Relaxed structures from a DFT study of a Ga dangling bond (backed by three N) near the interface of Si3N4 on the polar faces of GaN

They can include metastable forms and reference structures, such as a clean host or a free molecule. Learned potentials proposed many of the starting structures, and made any amorphous part.

A reaction's end (Ga75H22N146Si50, charge +1), relaxed in r2SCAN:
293
Lattice="11.4786 0 0 -0.4415 11.4701 0 -0.2932 -0.2245 23.9293" pbc="T T T"
H 7.246 10.302 0.028
N 10.161 1.231 0.448
N 0.033 6.629 0.546
N 9.183 4.404 0.69
N 1.688 0.433 0.845
N 6.993 1.966 0.802
N 3.84 2.713 0.844
N 0.763 3.566 0.841
N 6.13 4.98 0.767
N 2.169 8.857 0.835
N 10.54 9.636 0.786
N 4.303 11.092 0.788
N 3.058 5.776 0.868
N 8.304 7.356 0.93
N 5.266 8.08 0.899
N 7.418 10.404 1.017
Ga 8.738 2.499 1.254
Ga 10.135 7.84 1.348
Ga 9.234 10.972 1.32
Ga 0.404 1.678 1.361
Ga 5.692 3.171 1.413
Ga 10.951 4.875 1.421
Ga 4.752 6.263 1.416
Ga 1.785 7.03 1.366
Ga 0.843 10.183 1.389
Ga 6.53 0.274 1.452
Ga 3.373 0.901 1.461
Ga 2.584 4.086 1.468
Ga 7.845 5.561 1.461
Ga 3.918 9.338 1.497
Ga 6.999 8.615 1.563
N 0.359 1.742 3.341
N 8.798 2.505 3.274
N 10.97 4.833 3.342
N 10.109 7.848 3.312
N 9.223 10.938 3.302
N 6.535 0.198 3.408
N 3.477 0.948 3.412
N 5.656 3.261 3.375
N 2.573 4.002 3.411
N 7.877 5.55 3.382
N 4.817 6.318 3.388
N 1.695 7.091 3.354
N 3.912 9.366 3.417
N 0.818 10.125 3.365
N 7.004 8.614 3.469
Ga 1.684 0.451 3.989
Ga 10.095 1.238 3.99
Ga 7.015 1.997 3.96
Ga 3.903 2.735 4.03
Ga 0.805 3.51 3.997
Ga 9.213 4.269 3.98
Ga 6.104 5.031 4.019
Ga 3.026 5.807 3.981
Ga -0.049 6.603 4.014
Ga 8.355 7.336 4.014
Ga 2.124 8.863 4.022
Ga 10.534 9.647 3.973
Ga 7.459 10.429 4.007
Ga 5.231 8.084 4.058
Ga 4.346 11.158 4.059
N 7.011 1.988 5.938
N 9.219 4.277 5.934
N 3.025 5.805 5.95
N 10.534 9.648 5.938
N 1.694 0.459 5.967
N 10.099 1.225 5.959
N 3.905 2.742 5.986
N 0.813 3.511 5.956
N 6.118 5.034 5.964
N -0.062 6.584 5.963
N 8.348 7.346 5.958
N 5.229 8.097 5.997
N 2.134 8.877 5.976
N 7.458 10.416 5.965
N 4.347 11.161 6.009
Ga 6.564 0.21 6.599
Ga 3.451 0.966 6.625
Ga 0.386 1.733 6.621
Ga 8.77 2.495 6.579
Ga 5.677 3.247 6.587
Ga 2.58 4.025 6.597
Ga 10.985 4.79 6.585
Ga 7.889 5.555 6.557
Ga 4.786 6.3 6.595
Ga 1.715 7.085 6.589
Ga 10.107 7.878 6.595
Ga 7.008 8.624 6.57
Ga 3.898 9.372 6.613
Ga 0.813 10.153 6.617
Ga 9.223 10.913 6.603
N 8.769 2.501 8.538
N 5.672 3.242 8.546
N 11 4.791 8.542
N 7.886 5.568 8.498
N 4.791 6.29 8.547
N 1.721 7.089 8.535
N 10.115 7.906 8.55
N 7.001 8.626 8.52
N 6.554 0.197 8.578
N 3.455 0.966 8.594
N 0.399 1.728 8.602
N 2.583 4.019 8.562
N 3.896 9.36 8.563
N 0.824 10.153 8.597
N 9.224 10.911 8.57
Ga 9.213 4.308 9.119
Ga 6.136 5.024 9.147
Ga -0.05 6.601 9.133
Ga 8.342 7.355 9.114
Ga 5.24 8.08 9.133
Ga 10.096 1.23 9.187
Ga 7.004 1.993 9.168
Ga 3.903 2.756 9.212
Ga 0.838 3.517 9.239
Ga 3.017 5.802 9.194
Ga 2.132 8.857 9.214
Ga 7.458 10.391 9.168
Ga 4.323 11.139 9.178
Ga 1.712 0.445 9.286
Ga 10.554 9.677 9.274
N 9.205 4.35 11.045
N 8.35 7.382 11.033
N 10.074 1.244 11.133
N 6.151 4.992 11.103
N 3.008 5.803 11.144
N -0.059 6.636 11.055
N 5.249 8.044 11.077
N 7.008 1.982 11.157
N 3.906 2.764 11.179
N 0.832 3.528 11.243
N 2.14 8.829 11.179
N 7.447 10.391 11.154
N 4.306 11.089 11.152
N 1.737 0.43 11.289
N 10.567 9.742 11.317
Ga 6.529 0.187 11.617
Ga 8.798 2.579 11.686
Ga 10.965 4.871 11.651
Ga 7.88 5.629 11.712
Ga 4.8 6.247 11.698
Ga 10.096 7.897 11.73
Ga 7.003 8.58 11.699
Ga 3.918 9.251 11.727
Ga 3.504 0.982 11.85
Ga 5.676 3.238 11.767
Ga 1.671 7.043 11.813
Ga 9.151 10.995 11.843
Ga 0.359 1.717 11.859
Ga 2.602 4.06 11.925
Ga 0.933 10.101 12.019
H 0.2 1.518 13.394
N 6.118 0.013 13.547
H 3.903 1.155 13.461
N 8.949 2.962 13.537
H 4.953 10.781 13.477
N 10.787 5.198 13.585
N 8.076 5.783 13.632
N 5.016 6.097 13.595
N 9.993 7.824 13.629
N 6.974 8.291 13.594
N 1.388 7.105 13.736
N 2.952 4.268 13.799
N 4.046 8.658 13.759
N 9.022 -0.003 13.945
N 5.59 3.156 13.869
H -0.022 4.534 14.005
N 1.57 9.799 13.966
H 6.56 3.413 14.087
Si 9.147 4.581 14.081
Si 8.398 7.426 14.15
Si 5.5 7.592 14.201
Si -0.231 6.83 14.267
H 4.167 9.52 14.303
Si 4.55 4.657 14.359
H 0.442 2.653 14.45
Si 2.354 8.301 14.492
H 9.336 10.967 14.476
Si 5.539 1.404 14.609
Si 8.847 1.728 14.69
Si 6.998 11.178 14.68
N 7.239 1.378 15.207
N 0.549 3.391 15.152
Si 2.172 3.898 15.267
Si 0.887 10.584 15.255
N 1.516 0.794 15.495
N 9.195 4.32 15.745
N 10.661 10.638 15.674
N 3.383 2.717 15.832
N 4.652 0.432 15.887
N 10.088 1.832 15.902
N 5.686 7.641 15.91
N 8.464 7.859 15.858
N 6.565 10.16 15.929
N -0.393 6.782 16.015
N 4.701 4.827 16.088
Si 10.608 3.456 16.175
N 2.794 8.026 16.173
Si -0.111 0.798 16.28
Si 3.005 1.164 16.281
H 9.027 5.102 16.365
N 1.947 5.244 16.395
Si 7.033 8.569 16.455
Si 9.802 7.578 16.904
Si 4.365 7.912 16.908
N 1.279 10.017 16.895
Si 5.259 10.853 16.943
Si 4.535 3.337 16.984
H 6.441 2.071 17.088
Si 3.438 5.385 17.208
Si 0.495 5.744 17.156
Si -0.374 10.192 17.301
N 4.233 9.566 17.525
N 11.07 4.201 17.614
Si 2.495 9.153 17.611
N 5.687 2.348 17.717
H 6.81 6.038 17.84
N 2.584 1.342 17.923
N 10.294 8.91 17.942
N -0.151 0.313 17.999
N 9.394 6.425 18.09
N 4.058 6.686 18.106
N 6.845 0.114 18.173
N 3.486 3.987 18.191
N 7.078 8.763 18.159
H 2.036 0.602 18.337
N 0.603 6.742 18.587
H 8.711 2.137 18.723
Si 7.924 5.981 18.8
Si 2.671 2.716 18.941
Si 7.368 10.355 18.892
N 9.643 2.199 19.121
Si 10.059 3.878 19.056
Si 5.895 1.268 19.165
N 8.353 4.416 19.339
N 2.103 8.84 19.34
Si 10.361 0.679 19.425
Si 10.566 6.503 19.377
N 8.976 10.667 19.503
Si 6.5 8.116 19.731
Si 10.106 9.288 19.65
Si 4.275 6.265 19.835
Si 1.602 7.257 19.948
N 4.973 -0.085 19.954
N 1.306 3.016 19.972
N 3.836 2.276 20.101
N 10.931 4.967 20.076
N 5.425 4.889 20.165
N 2.563 5.849 20.273
N 7.497 6.851 20.252
N 9.896 7.761 20.32
N 4.891 7.914 20.277
N 6.639 9.746 20.325
N 6.407 2.464 20.372
Si 7.116 4.03 20.445
N 2.14 0.312 20.508
Si 1.125 4.643 20.619
N -0.032 9.883 20.599
Si 1.714 10.056 20.59
Si 3.774 0.723 20.802
Si 4.898 3.356 20.759
Si 4.776 9.723 20.815
N 10.987 0.927 21.139
Si 1.128 1.588 21.063
H -0.392 10.696 21.116
Si 8.694 7.363 21.478
H 0.162 8.224 21.523
N 0.703 7.36 21.563
N 3.133 9.871 21.682
Si 7.259 10.088 21.927
N 8.361 0.279 22.152
N 7.361 4.297 22.179
N 0.774 4.822 22.326
N 8.205 8.739 22.324
N 4.512 3.628 22.413
N 9.548 6.019 22.366
N 5.526 10.138 22.411
H 7.561 0.819 22.504
N 4.077 0.933 22.476
Si 9.801 1.253 22.508
N 1.674 2.293 22.543
N 10.12 3.028 22.523
H 5.488 6.113 22.564
Si -0.162 6.231 22.655
Si 8.968 4.39 22.843
Si 5.783 4.717 22.948
Si 0.38 3.346 23.049
Si 4.049 10.822 22.969
Si 3.426 2.398 23.054
H 1.934 8.633 23.742
H 10.178 9.398 23.694
H 7.955 7.286 23.849
H 5.011 7.911 23.808

A reaction's end (Ga75H22N146Si50, charge +1), relaxed in r2SCAN:
293
Lattice="11.4786 0 0 -0.4415 11.4701 0 -0.2932 -0.2245 23.9293" pbc="T T T"
H 7.248 10.299 0.026
N 10.162 1.231 0.446
N 0.036 6.63 0.545
N 9.185 4.404 0.688
N 1.688 0.433 0.837
N 6.994 1.966 0.794
N 3.841 2.714 0.843
N 0.764 3.566 0.84
N 6.133 4.981 0.768
N 2.17 8.858 0.833
N 10.542 9.636 0.784
N 4.303 11.093 0.783
N 3.06 5.776 0.861
N 8.307 7.355 0.93
N 5.267 8.079 0.896
N 7.42 10.404 1.014
Ga 8.738 2.499 1.257
Ga 9.235 10.971 1.321
Ga 0.406 1.678 1.363
Ga 5.695 3.171 1.414
Ga 10.952 4.874 1.423
Ga 4.752 6.263 1.418
Ga 1.788 7.03 1.368
Ga 10.137 7.841 1.351
Ga 0.844 10.184 1.388
Ga 6.532 0.275 1.451
Ga 3.372 0.902 1.461
Ga 2.586 4.088 1.469
Ga 7.848 5.561 1.464
Ga 3.919 9.338 1.495
Ga 7.001 8.614 1.562
N 0.359 1.742 3.339
N 8.798 2.505 3.272
N 10.97 4.833 3.342
N 10.109 7.848 3.312
N 9.223 10.939 3.299
N 6.535 0.198 3.403
N 3.475 0.949 3.409
N 5.656 3.261 3.372
N 2.573 4.004 3.41
N 7.877 5.55 3.383
N 4.817 6.318 3.387
N 1.696 7.09 3.353
N 3.912 9.366 3.413
N 0.818 10.125 3.362
N 7.005 8.614 3.466
Ga 1.683 0.451 3.99
Ga 10.094 1.238 3.992
Ga 7.015 1.997 3.962
Ga 3.903 2.736 4.03
Ga 0.805 3.51 3.999
Ga 9.213 4.268 3.983
Ga 6.104 5.031 4.022
Ga 3.026 5.808 3.985
Ga -0.049 6.603 4.016
Ga 8.354 7.336 4.016
Ga 2.124 8.863 4.021
Ga 10.534 9.648 3.975
Ga 7.459 10.429 4.006
Ga 5.231 8.084 4.058
Ga 4.346 11.159 4.056
N 7.01 1.989 5.934
N 9.217 4.276 5.936
N 10.532 9.649 5.936
N 1.69 0.459 5.964
N 10.096 1.226 5.957
N 3.904 2.745 5.982
N 0.812 3.512 5.957
N 6.117 5.034 5.965
N 3.024 5.806 5.951
N -0.063 6.584 5.964
N 8.346 7.345 5.958
N 5.229 8.097 5.993
N 2.132 8.877 5.971
N 7.457 10.416 5.959
N 4.345 11.162 6.002
Ga 6.563 0.21 6.595
Ga 3.448 0.967 6.62
Ga 0.382 1.733 6.622
Ga 8.766 2.494 6.584
Ga 5.676 3.245 6.591
Ga 2.579 4.025 6.599
Ga 10.982 4.79 6.589
Ga 7.887 5.554 6.561
Ga 4.786 6.301 6.599
Ga 1.714 7.087 6.591
Ga 10.106 7.879 6.597
Ga 7.007 8.626 6.571
Ga 3.897 9.372 6.609
Ga 0.812 10.153 6.618
Ga 9.22 10.913 6.605
N 8.762 2.498 8.541
N 5.67 3.238 8.548
N 10.994 4.792 8.546
N 7.882 5.567 8.501
N 1.72 7.091 8.537
N 10.112 7.906 8.55
N 7.001 8.628 8.518
N 6.551 0.195 8.561
N 3.449 0.97 8.582
N 0.393 1.73 8.601
N 2.58 4.021 8.563
N 4.79 6.291 8.551
N 3.894 9.359 8.552
N 0.822 10.152 8.594
N 9.221 10.912 8.568
Ga 9.206 4.302 9.123
Ga -0.052 6.604 9.134
Ga 8.338 7.356 9.116
Ga 5.239 8.087 9.133
Ga 10.091 1.229 9.191
Ga 6.998 1.979 9.183
Ga 3.901 2.754 9.21
Ga 0.834 3.517 9.237
Ga 6.132 5.02 9.151
Ga 3.014 5.803 9.194
Ga 2.137 8.861 9.218
Ga 7.45 10.397 9.175
Ga 4.322 11.143 9.168
Ga 1.71 0.446 9.281
Ga 10.55 9.68 9.274
N 8.348 7.378 11.035
N 10.071 1.245 11.136
N 9.196 4.34 11.051
N 6.143 4.988 11.11
N 3.006 5.804 11.15
N -0.058 6.638 11.058
N 5.251 8.054 11.074
N 7.442 10.392 11.145
N 4.283 11.096 11.113
N 6.997 1.957 11.16
N 3.901 2.761 11.18
N 0.829 3.533 11.245
N 2.149 8.833 11.181
N 1.725 0.433 11.28
N 10.562 9.742 11.312
Ga 10.955 4.873 11.644
Ga 6.49 0.145 11.696
Ga 8.779 2.564 11.693
Ga 7.874 5.627 11.71
Ga 4.801 6.262 11.684
Ga 10.093 7.9 11.727
Ga 7.005 8.591 11.695
Ga 3.934 9.284 11.743
Ga 3.502 0.965 11.842
Ga 5.679 3.22 11.762
Ga 1.673 7.054 11.813
Ga 9.139 10.996 11.85
Ga 0.353 1.717 11.853
Ga 2.604 4.056 11.904
Ga 0.929 10.102 12
H 3.847 1.135 13.449
H 0.211 1.541 13.396
N 6.13 -0.067 13.534
N 8.938 2.946 13.552
N 10.77 5.206 13.58
N 8.066 5.78 13.633
N 5.007 6.126 13.59
N 9.995 7.826 13.629
N 6.988 8.301 13.595
N 1.404 7.106 13.746
N 4.055 8.684 13.746
N 2.97 4.24 13.815
N 9.048 -0.026 13.925
N 5.581 3.128 13.882
H -0.044 4.535 13.985
N 1.561 9.8 13.96
H 6.551 3.37 14.122
Si 9.131 4.572 14.08
Si 8.4 7.422 14.148
H 4.251 9.625 14.121
Si 5.498 7.633 14.19
Si 4.58 4.684 14.337
Si -0.227 6.837 14.263
H 0.434 2.673 14.44
Si 5.645 1.264 14.54
Si 2.382 8.325 14.482
H 9.351 10.949 14.468
Si 6.99 11.118 14.606
Si 8.843 1.691 14.694
H 3.684 2.55 14.883
N 0.522 3.413 15.145
Si 0.882 10.578 15.247
N 7.267 1.332 15.263
Si 2.096 3.999 15.251
N 1.516 0.792 15.497
N 10.667 10.63 15.689
N 3.326 2.699 15.827
N 9.178 4.326 15.75
N 4.652 0.455 15.898
N 10.093 1.828 15.905
N 5.693 7.633 15.904
N 8.469 7.85 15.859
N 6.596 10.153 15.934
N -0.393 6.786 16.015
N 4.7 4.801 16.071
Si 10.584 3.458 16.178
N 2.802 8.027 16.174
Si -0.117 0.791 16.287
Si 2.997 1.083 16.319
H 9.021 5.119 16.358
N 1.942 5.272 16.408
Si 7.04 8.566 16.453
Si 9.803 7.582 16.904
Si 4.377 7.918 16.899
N 1.304 10.038 16.898
Si 5.287 10.85 16.926
Si 4.588 3.344 17
H 6.451 2.042 17.061
Si 3.447 5.388 17.201
Si 0.474 5.757 17.167
Si -0.354 10.191 17.312
N 4.25 9.569 17.523
N 11.068 4.203 17.611
Si 2.513 9.155 17.607
N 5.718 2.342 17.711
H 6.817 6.036 17.838
N 2.575 1.352 17.932
N 10.313 8.908 17.947
N -0.135 0.313 18.009
N 3.477 3.957 18.14
N 9.4 6.43 18.095
N 4.076 6.678 18.098
N 6.86 0.108 18.175
N 7.088 8.751 18.161
H 1.969 0.644 18.326
N 0.601 6.742 18.595
H 8.735 2.129 18.675
Si 7.929 5.982 18.8
Si 7.378 10.345 18.888
Si 2.67 2.719 18.954
N 9.648 2.195 19.118
Si 10.06 3.877 19.058
Si 5.923 1.255 19.168
N 8.357 4.414 19.334
N 2.111 8.839 19.335
Si 10.365 0.677 19.431
Si 10.565 6.505 19.387
N 8.984 10.663 19.503
Si 6.507 8.113 19.731
Si 10.114 9.287 19.653
Si 4.284 6.268 19.835
Si 1.608 7.257 19.947
N 4.98 -0.076 19.95
N 1.302 3.019 19.967
N 3.833 2.288 20.105
N 5.424 4.883 20.149
N 10.931 4.966 20.077
N 2.569 5.842 20.258
N 7.5 6.845 20.255
N 9.898 7.765 20.327
N 4.895 7.912 20.274
N 6.643 9.744 20.323
N 6.411 2.462 20.368
Si 7.124 4.028 20.442
N 2.145 0.316 20.501
Si 1.124 4.644 20.621
N -0.022 9.882 20.598
Si 1.723 10.058 20.584
Si 3.779 0.728 20.799
Si 4.905 3.355 20.764
Si 4.783 9.727 20.813
N 10.991 0.926 21.14
Si 1.13 1.586 21.065
H -0.383 10.691 21.12
Si 8.695 7.362 21.483
H 0.174 8.223 21.522
N 0.711 7.356 21.559
N 3.14 9.875 21.674
Si 7.262 10.089 21.926
N 8.364 0.279 22.149
N 7.365 4.296 22.176
N 0.778 4.823 22.325
N 8.204 8.738 22.325
N 4.52 3.629 22.415
N 9.551 6.018 22.365
N 5.529 10.142 22.407
H 7.566 0.815 22.514
N 4.081 0.936 22.471
Si 9.803 1.253 22.513
N 1.679 2.296 22.539
N 10.124 3.028 22.521
H 5.494 6.11 22.557
Si -0.158 6.232 22.659
Si 8.972 4.389 22.844
Si 0.382 3.346 23.05
Si 5.789 4.717 22.952
Si 4.053 10.825 22.967
Si 3.43 2.4 23.055
H 1.935 8.631 23.74
H 10.178 9.397 23.692
H 7.956 7.285 23.849
H 5.012 7.908 23.805

A reaction's end (Ga75H22N146Si50, charge +1), relaxed in r2SCAN:
293
Lattice="11.4786 0 0 -0.4415 11.4701 0 -0.2932 -0.2245 23.9293" pbc="T T T"
H 7.228 10.303 0.025
N 10.16 1.232 0.446
N 0.032 6.63 0.548
N 9.184 4.405 0.69
N 1.686 0.433 0.846
N 6.992 1.966 0.804
N 3.839 2.714 0.848
N 0.762 3.566 0.843
N 6.132 4.982 0.772
N 2.167 8.857 0.833
N 10.538 9.635 0.782
N 4.302 11.092 0.788
N 3.057 5.775 0.869
N 8.303 7.355 0.928
N 5.263 8.079 0.895
N 7.414 10.404 1.013
Ga 8.737 2.5 1.25
Ga 10.133 7.84 1.345
Ga 9.229 10.972 1.31
Ga 0.402 1.679 1.36
Ga 5.691 3.173 1.412
Ga 10.95 4.876 1.421
Ga 4.751 6.262 1.414
Ga 1.784 7.029 1.364
Ga 0.84 10.182 1.384
Ga 6.528 0.274 1.451
Ga 3.372 0.901 1.458
Ga 2.583 4.085 1.468
Ga 7.846 5.561 1.462
Ga 3.916 9.338 1.493
Ga 6.997 8.614 1.557
N 0.353 1.74 3.34
N 8.794 2.504 3.27
N 10.965 4.832 3.342
N 10.103 7.844 3.309
N 9.217 10.936 3.293
N 6.53 0.195 3.407
N 3.472 0.946 3.412
N 5.651 3.259 3.375
N 2.569 4 3.413
N 7.873 5.548 3.383
N 4.813 6.316 3.386
N 1.69 7.087 3.351
N 3.908 9.363 3.414
N 0.812 10.122 3.362
N 7 8.61 3.463
Ga 1.679 0.448 3.982
Ga 10.086 1.234 3.983
Ga 7.012 1.996 3.954
Ga 3.899 2.732 4.028
Ga 0.799 3.51 3.991
Ga 9.209 4.266 3.979
Ga 6.1 5.029 4.017
Ga 3.023 5.806 3.978
Ga -0.055 6.601 4.012
Ga 8.349 7.333 4.013
Ga 2.119 8.858 4.012
Ga 10.525 9.644 3.966
Ga 7.455 10.424 4
Ga 5.229 8.081 4.053
Ga 4.341 11.155 4.055
N 7.005 1.985 5.931
N 9.211 4.272 5.934
N 3.019 5.802 5.948
N 10.52 9.642 5.929
N 1.684 0.453 5.967
N 10.084 1.219 5.952
N 3.898 2.738 5.988
N 0.804 3.511 5.951
N 6.112 5.03 5.962
N -0.07 6.58 5.962
N 8.339 7.341 5.958
N 5.225 8.09 5.992
N 2.127 8.868 5.964
N 7.452 10.409 5.956
N 4.34 11.156 6.008
Ga 6.564 0.206 6.585
Ga 3.443 0.96 6.615
Ga 0.367 1.733 6.601
Ga 8.76 2.491 6.579
Ga 5.675 3.243 6.581
Ga 2.569 4.024 6.587
Ga 10.974 4.788 6.584
Ga 7.881 5.55 6.559
Ga 4.781 6.295 6.595
Ga 1.708 7.08 6.586
Ga 10.097 7.873 6.594
Ga 7.002 8.621 6.573
Ga 3.89 9.36 6.598
Ga 0.8 10.137 6.595
Ga 9.211 10.907 6.603
N 8.753 2.495 8.537
N 5.669 3.236 8.542
N 10.988 4.787 8.542
N 7.875 5.561 8.502
N 4.785 6.28 8.548
N 1.713 7.083 8.533
N 10.102 7.896 8.548
N 6.993 8.624 8.523
N 3.888 9.341 8.545
N 6.555 0.192 8.555
N 3.442 0.958 8.607
N 0.369 1.733 8.579
N 2.569 4.02 8.556
N 0.803 10.125 8.57
N 9.21 10.904 8.571
Ga 9.201 4.299 9.125
Ga -0.059 6.596 9.133
Ga 8.33 7.348 9.118
Ga 5.235 8.07 9.135
Ga 4.345 11.111 9.129
Ga 1.653 0.423 9.205
Ga 10.073 1.224 9.188
Ga 6.994 1.977 9.182
Ga 3.902 2.775 9.173
Ga 0.824 3.513 9.232
Ga 6.129 5.017 9.156
Ga 3.009 5.802 9.195
Ga 2.127 8.851 9.211
Ga 7.443 10.391 9.19
Ga 10.534 9.666 9.275
N 8.339 7.371 11.035
N 10.057 1.237 11.133
N 9.195 4.337 11.052
N 6.135 4.974 11.115
N 3.003 5.795 11.146
N -0.061 6.631 11.055
N 5.244 8.038 11.075
N 4.3 11.069 11.106
N 1.666 0.4 11.208
N 6.993 1.961 11.155
N 3.898 2.752 11.181
N 0.826 3.521 11.236
N 2.142 8.829 11.173
N 7.417 10.396 11.168
N 10.547 9.733 11.315
Ga 3.447 0.933 11.446
Ga 6.488 0.172 11.74
Ga 8.777 2.565 11.698
Ga 10.955 4.867 11.652
Ga 7.87 5.619 11.72
Ga 4.795 6.245 11.709
Ga 10.085 7.886 11.732
Ga 6.997 8.58 11.703
Ga 0.334 1.713 11.841
Ga 5.683 3.212 11.783
Ga 1.669 7.046 11.816
Ga 3.925 9.251 11.753
Ga 2.585 4.063 11.931
Ga 9.126 10.992 11.866
Ga 0.912 10.078 12.008
H 0.264 1.485 13.379
H 3.268 1.455 13.549
N 6.089 0.085 13.579
H 3.407 0.707 13.573
N 8.959 2.941 13.552
N 10.799 5.198 13.585
N 8.083 5.768 13.637
N 5.01 6.099 13.605
N 9.998 7.816 13.629
N 6.986 8.279 13.593
N 1.403 7.133 13.738
N 4.068 8.679 13.742
N 2.968 4.24 13.8
N 9.031 -0.017 13.931
N 5.597 3.13 13.899
H -0.008 4.533 14.004
N 1.591 9.832 13.954
H 6.573 3.406 14.078
Si 9.159 4.568 14.086
H 4.272 9.611 14.134
Si 8.404 7.415 14.154
Si 5.503 7.605 14.201
Si -0.216 6.835 14.27
Si 4.565 4.652 14.373
H 0.464 2.655 14.46
Si 2.392 8.333 14.486
H 9.325 10.945 14.482
Si 6.969 11.168 14.627
Si 5.72 1.389 14.694
Si 8.887 1.704 14.716
N 0.564 3.403 15.148
N 7.332 1.369 15.342
Si 2.183 3.907 15.281
Si 0.906 10.591 15.261
N 1.549 0.797 15.52
N 10.683 10.645 15.678
N 9.215 4.317 15.751
N 4.69 0.487 15.928
N 10.136 1.833 15.908
N 3.38 2.736 15.859
N 5.699 7.644 15.909
N 8.473 7.855 15.858
N 6.589 10.167 15.926
N -0.383 6.786 16.016
N 4.712 4.836 16.098
Si 10.632 3.46 16.181
N 2.813 8.037 16.169
Si -0.077 0.798 16.299
Si 3.037 1.179 16.315
H 9.046 5.101 16.368
N 1.959 5.26 16.395
Si 7.044 8.581 16.45
Si 9.808 7.578 16.904
Si 4.382 7.924 16.906
N 1.294 10.012 16.896
Si 5.285 10.859 16.941
Si 4.546 3.35 17.002
H 6.47 2.107 17.121
Si 3.446 5.399 17.213
Si 0.506 5.753 17.16
Si -0.359 10.187 17.304
N 4.25 9.576 17.528
N 11.088 4.207 17.619
Si 2.515 9.158 17.615
N 5.708 2.379 17.744
H 6.819 6.037 17.841
N 2.595 1.352 17.949
N 10.302 8.91 17.943
N -0.129 0.306 18.012
N 9.403 6.425 18.091
N 4.067 6.7 18.109
N 6.858 0.119 18.183
N 3.491 4.004 18.204
N 7.088 8.767 18.158
H 2.055 0.609 18.367
N 0.612 6.748 18.592
H 8.742 2.134 18.68
Si 7.932 5.982 18.801
Si 7.378 10.358 18.892
Si 2.676 2.733 18.956
N 9.658 2.2 19.116
Si 10.071 3.881 19.059
Si 5.915 1.272 19.173
N 8.362 4.417 19.343
N 2.114 8.846 19.344
Si 10.372 0.679 19.428
Si 10.573 6.507 19.378
N 8.986 10.669 19.506
Si 6.508 8.12 19.729
Si 10.115 9.291 19.651
Si 4.283 6.272 19.838
N 4.981 -0.072 19.96
N 1.304 3.024 19.978
Si 1.61 7.264 19.952
N 3.829 2.293 20.124
N 10.937 4.974 20.081
N 5.433 4.895 20.173
N 2.571 5.857 20.279
N 7.505 6.855 20.251
N 9.903 7.765 20.322
N 4.9 7.919 20.281
N 6.646 9.749 20.326
N 6.412 2.467 20.387
Si 7.123 4.033 20.448
N 2.147 0.317 20.516
Si 1.13 4.651 20.625
N -0.023 9.885 20.602
Si 1.723 10.061 20.593
Si 3.78 0.734 20.807
Si 4.905 3.363 20.77
Si 4.785 9.729 20.816
N 10.993 0.931 21.142
Si 1.134 1.593 21.067
H -0.384 10.696 21.121
Si 8.7 7.368 21.478
H 0.166 8.229 21.526
N 0.708 7.365 21.567
N 3.142 9.874 21.685
Si 7.266 10.091 21.927
N 8.366 0.283 22.148
N 7.366 4.303 22.183
N 0.778 4.828 22.331
N 8.212 8.743 22.327
N 4.519 3.635 22.424
N 9.552 6.023 22.367
N 5.534 10.144 22.413
H 7.563 0.825 22.49
N 4.082 0.937 22.481
Si 9.805 1.257 22.505
N 1.679 2.298 22.548
N 10.124 3.032 22.524
H 5.496 6.121 22.571
Si -0.159 6.236 22.656
Si 8.972 4.395 22.844
Si 5.789 4.724 22.952
Si 4.054 10.825 22.968
Si 3.431 2.404 23.056
Si 0.383 3.35 23.05
H 1.933 8.631 23.74
H 10.174 9.394 23.69
H 7.954 7.283 23.846
H 5.007 7.908 23.805
